Relaxed surfaces of VNb3Se8 (R3m)

Miller indices refer to the conventional cell with roughly a = 6.9 Å, c = 19.2 Å. A slab's termination, or an adsorbate's site, needn't be the most stable one. Unless it was free, the lattice is the bulk crystal's, which may come from another functional.

A (0001) slab (6 Nb, 16 Se and 2 V atoms, net moment 7.7 μB), relaxed in r2SCAN+rVV10 with the first 8 atoms held:
24
Lattice="6.8933 0 0 -3.4467 5.9698 0 0 0 24.5911" pbc="T T F"
Se 0 0 10.744
Se 3.447 0.038 10.712
Se 1.756 2.966 10.712
Se 5.137 2.966 10.712
Se 0 3.98 13.847
Se 1.691 0.976 13.884
Se 5.203 0.976 13.884
Se 3.447 4.018 13.884
Se 0 0 7.392
Se 3.447 0.039 7.428
Se 1.757 2.965 7.428
Se 5.136 2.965 7.428
Nb 0 1.996 9.074
V 3.447 1.99 9.073
Nb -1.718 4.972 9.074
Nb 1.718 4.972 9.074
V 0 0 15.523
Nb 3.447 0.006 15.524
Nb 1.728 2.982 15.524
Nb 5.165 2.982 15.524
Se 1.689 0.975 17.167
Se 5.204 0.975 17.167
Se 0 3.98 17.202
Se 3.447 4.019 17.167
